Relaxed crystal structures

RbV(HPO3)2 (Cmc21), relaxed in r2SCAN+U:
{"group": "Cmc2_1", "cell": {"a": 5.333, "b": 9.34, "c": 12.702}, "sites": [["Rb", "4a", 0, 0.1642, 0], ["V", "4a", 0, 0.1682, 0.2944], ["H", "4a", 0, 0.1671, 0.5598], ["H", "4a", 0, 0.498, 0.7391], ["P", "4a", 0, 0.1661, 0.6702], ["P", "4a", 0, 0.4977, 0.8486], ["O", "4a", 0, 0.0095, 0.7011], ["O", "4a", 0, 0.3476, 0.3879], ["O", "8b", 0.2354, 0.4177, 0.8868], ["O", "8b", 0.2377, 0.2461, 0.7015]]}

CuFeV4O12 (C2), relaxed in r2SCAN+U:
{"group": "C2", "cell": {"a": 9.907, "b": 8.884, "c": 5.794, "beta": 110.34}, "sites": [["Cu", "2a", 0, -0.0023, 0], ["Fe", "2b", 0, 0.8227, 0.5], ["V", "4c", 0.2002, 0.4965, 0.4894], ["V", "4c", 0.2062, 0.314, -0.0001], ["O", "4c", 0.1108, 0.8293, 0.8697], ["O", "4c", 0.1191, 0.9877, 0.4141], ["O", "4c", 0.1337, 0.4124, 0.1982], ["O", "4c", 0.141, 0.6744, 0.4713], ["O", "4c", 0.1451, 0.3928, 0.6984], ["O", "4c", 0.1541, 0.1384, 0.9838]]}

Y2VO4(AsO4) (I-4m2), relaxed in r2SCAN+U:
{"group": "I-4m2", "cell": {"a": 7.099, "c": 6.293}, "sites": [["Y", "2a", 0, 0, 0], ["Y", "2c", 0, 0.5, 0.25], ["V", "2b", 0, 0, 0.5], ["As", "2d", 0, 0.5, 0.75], ["O", "8i", 0.1837, 0, 0.6749], ["O", "8i", 0.3187, 0, 0.0765]]}

Ca5VO6 (C2/m), relaxed in r2SCAN+U:
{"group": "C2/m", "cell": {"a": 5.77, "b": 9.994, "c": 5.762, "beta": 109.48}, "sites": [["Ca", "2a", 0, 0, 0], ["Ca", "4g", 0, 0.3354, 0], ["Ca", "4h", 0, 0.167, 0.5], ["V", "2d", 0, 0.5, 0.5], ["O", "4i", 0.2591, 0, 0.7425], ["O", "8j", 0.2426, 0.339, 0.7448]]}
